Relaxed crystal structures

K2NaInSb2 (Cmce), relaxed in r2SCAN:
{"group": "Cmce", "cell": {"a": 14.087, "b": 16.473, "c": 7.036}, "sites": [["K", "8e", 0.25, 0.1726, 0.25], ["K", "8f", 0, 0.173, 0.7206], ["Na", "8d", 0.3815, 0, 0], ["In", "8d", 0.1325, 0, 0], ["Sb", "8e", 0.25, 0.395, 0.25], ["Sb", "8f", 0, 0.1049, 0.2049]]}
